Relaxed structures from a DFT study of these cases:
- Mn on Ru's site in RuAl (Pm-3m)
- Mn on Al's site in RuAl (Pm-3m)

They can include metastable forms and reference structures, such as a clean host or a free molecule. Learned potentials proposed many of the starting structures, and made any amorphous part.

A periodic cell (Al108MnRu107, net moment 3.4 μB), relaxed in r2SCAN:
216
Lattice="8.9509 8.9509 8.9509 -8.9509 8.9509 -8.9509 -8.9509 -8.9509 8.9509" pbc="T T T"
Al -7.409 7.409 -7.409
Ru -8.951 5.961 -5.961
Ru -5.952 5.952 -5.952
Ru -5.961 8.951 -5.961
Al -10.44 4.471 -4.471
Al -7.462 4.471 -4.471
Al -4.475 4.475 -4.475
Al -7.465 7.465 -4.484
Al -4.471 7.462 -4.471
Al -4.471 10.44 -4.471
Ru -11.935 2.981 -2.981
Ru -8.951 2.981 -2.981
Ru -5.967 2.981 -2.981
Ru -2.999 2.999 -2.999
Ru -8.951 5.969 -2.982
Ru -5.97 5.97 -2.984
Ru -2.981 5.967 -2.981
Ru -5.969 8.951 -2.982
Ru -2.981 8.951 -2.981
Ru -2.981 11.935 -2.981
Al -13.435 1.486 -1.486
Al -10.444 1.49 -1.49
Al -7.458 1.49 -1.49
Al -4.467 1.486 -1.486
Al -1.542 1.542 -1.542
Al -10.443 4.475 -1.492
Al -7.458 4.475 -1.492
Al -4.479 4.479 -1.489
Al -1.486 4.467 -1.486
Al -7.461 7.461 -1.493
Al -4.475 7.458 -1.492
Al -1.49 7.458 -1.49
Al -4.475 10.443 -1.492
Al -1.49 10.444 -1.49
Al -1.486 13.435 -1.486
Ru -14.996 0 0
Ru -11.935 0 0
Ru -8.951 0 0
Ru -5.967 0 0
Ru -2.905 0 0
Mn 0 0 0
Ru 0 2.905 0
Ru -11.933 2.982 0
Ru -8.951 2.985 0
Ru -5.969 2.982 0
Ru -2.99 2.99 0
Ru -8.951 5.966 0
Ru -5.97 5.97 0
Ru -2.982 5.969 0
Ru 0 5.967 0
Ru -5.966 8.951 0
Ru -2.985 8.951 0
Ru 0 8.951 0
Ru -2.982 11.933 0
Ru 0 11.935 0
Ru 0 14.996 0
Al -13.435 -1.486 1.486
Al -10.444 -1.49 1.49
Al -7.458 -1.49 1.49
Al -4.467 -1.486 1.486
Al -1.542 -1.542 1.542
Al -13.435 1.486 1.486
Al -10.444 1.49 1.49
Al -7.458 1.49 1.49
Al -4.467 1.486 1.486
Al -1.542 1.542 1.542
Al 1.542 1.542 1.542
Al -10.443 4.475 1.492
Al -7.458 4.475 1.492
Al -4.479 4.479 1.489
Al -1.486 4.467 1.486
Al 1.486 4.467 1.486
Al -7.461 7.461 1.493
Al -4.475 7.458 1.492
Al -1.49 7.458 1.49
Al 1.49 7.458 1.49
Al -4.475 10.443 1.492
Al -1.49 10.444 1.49
Al 1.49 10.444 1.49
Al -1.486 13.435 1.486
Al 1.486 13.435 1.486
Ru 0 0 2.905
Ru -11.935 -2.981 2.981
Ru -8.951 -2.981 2.981
Ru -5.967 -2.981 2.981
Ru -2.999 -2.999 2.999
Ru -11.933 0 2.982
Ru -8.951 0 2.985
Ru -5.969 0 2.982
Ru -2.99 0 2.99
Ru -11.935 2.981 2.981
Ru -8.951 2.981 2.981
Ru -5.967 2.981 2.981
Ru -2.999 2.999 2.999
Ru 0 2.99 2.99
Ru 2.999 2.999 2.999
Ru -8.951 5.969 2.982
Ru -5.97 5.97 2.984
Ru -2.981 5.967 2.981
Ru 0 5.969 2.982
Ru 2.981 5.967 2.981
Ru -5.969 8.951 2.982
Ru -2.981 8.951 2.981
Ru 0 8.951 2.985
Ru 2.981 8.951 2.981
Ru -2.981 11.935 2.981
Ru 0 11.933 2.982
Ru 2.981 11.935 2.981
Al -10.44 -4.471 4.471
Al -7.462 -4.471 4.471
Al -4.475 -4.475 4.475
Al -10.443 -1.492 4.475
Al -7.458 -1.492 4.475
Al -4.479 -1.489 4.479
Al -1.486 -1.486 4.467
Al -10.443 1.492 4.475
Al -7.458 1.492 4.475
Al -4.479 1.489 4.479
Al -1.486 1.486 4.467
Al 1.486 1.486 4.467
Al -10.44 4.471 4.471
Al -7.462 4.471 4.471
Al -4.475 4.475 4.475
Al -1.489 4.479 4.479
Al 1.489 4.479 4.479
Al 4.475 4.475 4.475
Al -7.465 7.465 4.484
Al -4.471 7.462 4.471
Al -1.492 7.458 4.475
Al 1.492 7.458 4.475
Al 4.471 7.462 4.471
Al -4.471 10.44 4.471
Al -1.492 10.443 4.475
Al 1.492 10.443 4.475
Al 4.471 10.44 4.471
Ru -8.951 -5.961 5.961
Ru -5.952 -5.952 5.952
Ru -8.951 -2.982 5.969
Ru -5.97 -2.984 5.97
Ru -2.981 -2.981 5.967
Ru -8.951 0 5.966
Ru -5.97 0 5.97
Ru -2.982 0 5.969
Ru 0 0 5.967
Ru -8.951 2.982 5.969
Ru -5.97 2.984 5.97
Ru -2.981 2.981 5.967
Ru 0 2.982 5.969
Ru 2.981 2.981 5.967
Ru -8.951 5.961 5.961
Ru -5.952 5.952 5.952
Ru -2.984 5.97 5.97
Ru 0 5.97 5.97
Ru 2.984 5.97 5.97
Ru 5.952 5.952 5.952
Ru -5.961 8.951 5.961
Ru -2.982 8.951 5.969
Ru 0 8.951 5.966
Ru 2.982 8.951 5.969
Ru 5.961 8.951 5.961
Al -7.409 -7.409 7.409
Al -7.409 7.409 7.409
Al 7.409 7.409 7.409
Al -7.465 -4.484 7.465
Al -4.471 -4.471 7.462
Al -7.461 -1.493 7.461
Al -4.475 -1.492 7.458
Al -1.49 -1.49 7.458
Al -7.461 1.493 7.461
Al -4.475 1.492 7.458
Al -1.49 1.49 7.458
Al 1.49 1.49 7.458
Al -7.465 4.484 7.465
Al -4.471 4.471 7.462
Al -1.492 4.475 7.458
Al 1.492 4.475 7.458
Al 4.471 4.471 7.462
Al -4.484 7.465 7.465
Al -1.493 7.461 7.461
Al 1.493 7.461 7.461
Al 4.484 7.465 7.465
Ru -5.961 -5.961 8.951
Ru -5.969 -2.982 8.951
Ru -2.981 -2.981 8.951
Ru -5.966 0 8.951
Ru -2.985 0 8.951
Ru 0 0 8.951
Ru -5.969 2.982 8.951
Ru -2.981 2.981 8.951
Ru 0 2.985 8.951
Ru 2.981 2.981 8.951
Ru -5.961 5.961 8.951
Ru -2.982 5.969 8.951
Ru 0 5.966 8.951
Ru 2.982 5.969 8.951
Ru 5.961 5.961 8.951
Al -4.471 -4.471 10.44
Al -4.475 -1.492 10.443
Al -1.49 -1.49 10.444
Al -4.475 1.492 10.443
Al -1.49 1.49 10.444
Al 1.49 1.49 10.444
Al -4.471 4.471 10.44
Al -1.492 4.475 10.443
Al 1.492 4.475 10.443
Al 4.471 4.471 10.44
Ru -2.981 -2.981 11.935
Ru -2.982 0 11.933
Ru 0 0 11.935
Ru -2.981 2.981 11.935
Ru 0 2.982 11.933
Ru 2.981 2.981 11.935
Al -1.486 -1.486 13.435
Al -1.486 1.486 13.435
Al 1.486 1.486 13.435
Ru 0 0 14.996

A periodic cell (Al107MnRu108, net moment 1.7 μB), relaxed in r2SCAN:
216
Lattice="8.9509 8.9509 8.9509 -8.9509 8.9509 -8.9509 -8.9509 -8.9509 8.9509" pbc="T T T"
Al -7.459 7.462 -7.459
Ru -8.952 5.974 -5.966
Ru -5.966 5.974 -5.966
Ru -5.974 8.958 -5.974
Al -10.442 4.476 -4.476
Al -7.459 4.478 -4.477
Al -4.476 4.476 -4.476
Al -7.459 7.458 -4.475
Al -4.468 7.452 -4.468
Al -4.475 10.443 -4.475
Ru -8.951 2.983 -2.984
Ru -5.968 2.983 -2.984
Ru -8.95 5.966 -2.982
Ru -5.968 5.966 -2.982
Ru -2.984 5.967 -2.984
Ru -5.966 8.95 -2.99
Ru -2.982 8.952 -2.982
Ru -2.982 11.934 -2.982
Al -13.426 1.492 -1.493
Al -10.445 1.492 -1.49
Al -7.459 1.492 -1.492
Al -4.473 1.492 -1.49
Al -1.493 1.492 -1.493
Al -10.443 4.475 -1.491
Al -7.459 4.474 -1.49
Al -4.475 4.475 -1.491
Al -1.499 4.483 -1.499
Al -7.459 7.461 -1.494
Al -4.476 7.46 -1.492
Al -1.491 7.459 -1.491
Al -4.477 10.443 -1.494
Al -1.49 10.443 -1.49
Al -1.491 13.427 -1.491
Ru -14.925 0.007 0.007
Ru -8.952 0.001 0.001
Ru -5.966 0.001 0.001
Ru 0.007 0.007 0.007
Ru -11.941 2.985 -0.001
Ru -8.952 2.983 0.001
Ru -5.966 2.983 0.001
Ru -2.977 2.985 -0.001
Ru 0.007 2.977 0.007
Ru -8.951 5.967 0
Ru -5.968 5.967 0
Ru -2.985 5.969 0.001
Ru -0.001 5.961 -0.001
Ru 0.001 8.949 0.001
Ru -5.968 8.952 -0.002
Ru -2.984 8.951 0
Ru -2.984 11.934 0
Ru 0.001 11.936 0.001
Ru -0.001 14.925 -0.001
Al -13.426 -1.493 1.492
Al -10.445 -1.49 1.492
Al -7.459 -1.492 1.492
Al -4.473 -1.49 1.492
Al -1.493 -1.493 1.492
Al -13.429 1.492 1.492
Al -10.447 1.492 1.492
Al -7.459 1.492 1.492
Al -4.471 1.492 1.492
Al -1.489 1.492 1.492
Mn 1.492 1.492 1.492
Al -10.445 4.474 1.492
Al -7.459 4.475 1.492
Al -4.473 4.474 1.492
Al -1.493 4.476 1.492
Al 1.492 4.473 1.492
Al -7.459 7.459 1.492
Al -4.477 7.461 1.492
Al -1.49 7.457 1.492
Al 1.492 7.455 1.492
Al -4.476 10.443 1.492
Al -1.492 10.443 1.492
Al 1.492 10.443 1.492
Al -1.49 13.429 1.492
Al 1.492 13.43 1.492
Ru -8.951 -2.984 2.983
Ru -5.968 -2.984 2.983
Ru -11.941 -0.001 2.985
Ru -8.952 0.001 2.983
Ru -5.966 0.001 2.983
Ru -2.977 -0.001 2.985
Ru 0.007 0.007 2.977
Ru -11.941 2.985 2.985
Ru -8.952 2.983 2.983
Ru -5.966 2.983 2.983
Ru -2.977 2.985 2.985
Ru 0.007 2.977 2.977
Ru 2.977 2.977 2.977
Ru -8.951 5.967 2.983
Ru -5.968 5.967 2.983
Ru -2.985 5.969 2.983
Ru -0.001 5.961 2.985
Ru 2.985 5.961 2.985
Ru 0.001 8.949 2.983
Ru 2.983 8.949 2.983
Ru -5.968 8.952 2.985
Ru -2.984 8.951 2.983
Ru -2.984 11.934 2.983
Ru 0.001 11.936 2.983
Ru 2.983 11.936 2.983
Al -10.442 -4.476 4.476
Al -7.459 -4.477 4.478
Al -4.476 -4.476 4.476
Al -10.443 -1.491 4.475
Al -7.459 -1.49 4.474
Al -4.475 -1.491 4.475
Al -1.499 -1.499 4.483
Al -10.445 1.492 4.474
Al -7.459 1.492 4.475
Al -4.473 1.492 4.474
Al -1.493 1.492 4.476
Al 1.492 1.492 4.473
Al -10.443 4.475 4.475
Al -7.459 4.474 4.474
Al -4.475 4.475 4.475
Al -1.499 4.483 4.483
Al 1.492 4.476 4.476
Al 4.483 4.483 4.483
Al -7.459 7.461 4.478
Al -4.476 7.46 4.476
Al -1.491 7.459 4.475
Al 1.492 7.457 4.474
Al 4.475 7.459 4.475
Al -4.477 10.443 4.478
Al -1.49 10.443 4.474
Al 1.492 10.443 4.475
Al 4.474 10.443 4.474
Ru -8.952 -5.966 5.974
Ru -5.966 -5.966 5.974
Ru -8.95 -2.982 5.966
Ru -5.968 -2.982 5.966
Ru -2.984 -2.984 5.967
Ru -8.951 0 5.967
Ru -5.968 0 5.967
Ru -2.985 0.001 5.969
Ru -0.001 -0.001 5.961
Ru -8.951 2.983 5.967
Ru -5.968 2.983 5.967
Ru -2.985 2.983 5.969
Ru -0.001 2.985 5.961
Ru 2.985 2.985 5.961
Ru -8.95 5.966 5.966
Ru -5.968 5.966 5.966
Ru -2.984 5.967 5.967
Ru 0.001 5.969 5.969
Ru 2.983 5.969 5.969
Ru 5.967 5.967 5.967
Ru -5.966 8.95 5.974
Ru -2.982 8.952 5.966
Ru 0 8.951 5.967
Ru 2.983 8.951 5.967
Ru 5.966 8.952 5.966
Ru -2.982 11.934 5.966
Ru 5.966 11.934 5.966
Al -7.459 -7.459 7.462
Al -7.459 -4.475 7.458
Al -4.468 -4.468 7.452
Al -7.459 -1.494 7.461
Al -4.476 -1.492 7.46
Al -1.491 -1.491 7.459
Al -7.459 1.492 7.459
Al -4.477 1.492 7.461
Al -1.49 1.492 7.457
Al 1.492 1.492 7.455
Al -7.459 4.478 7.461
Al -4.476 4.476 7.46
Al -1.491 4.475 7.459
Al 1.492 4.474 7.457
Al 4.475 4.475 7.459
Al -7.459 7.458 7.458
Al -4.468 7.452 7.452
Al -1.492 7.46 7.46
Al 1.492 7.461 7.461
Al 4.476 7.46 7.46
Al 7.452 7.452 7.452
Ru -5.966 -2.99 8.95
Ru 0.001 0.001 8.949
Ru 0.001 2.983 8.949
Ru 2.983 2.983 8.949
Ru -5.966 5.974 8.95
Ru -2.99 8.95 8.95
Ru 5.974 8.95 8.95
Ru -5.974 -5.974 8.958
Ru -2.982 -2.982 8.952
Ru -5.968 -0.002 8.952
Ru -2.984 0 8.951
Ru -5.968 2.985 8.952
Ru -2.984 2.983 8.951
Ru -2.982 5.966 8.952
Ru 0 5.967 8.951
Ru 2.983 5.967 8.951
Ru 5.966 5.966 8.952
Al -4.475 -4.475 10.443
Al -4.477 -1.494 10.443
Al -1.49 -1.49 10.443
Al -4.476 1.492 10.443
Al -1.492 1.492 10.443
Al 1.492 1.492 10.443
Al -4.477 4.478 10.443
Al -1.49 4.474 10.443
Al 1.492 4.475 10.443
Al 4.474 4.474 10.443
Ru -2.982 -2.982 11.934
Ru -2.984 0 11.934
Ru 0.001 0.001 11.936
Ru -2.984 2.983 11.934
Ru 0.001 2.983 11.936
Ru 2.983 2.983 11.936
Ru -2.982 5.966 11.934
Ru 5.966 5.966 11.934
Al -1.491 -1.491 13.427
Al -1.49 1.492 13.429
Al 1.492 1.492 13.43
Ru -0.001 -0.001 14.925
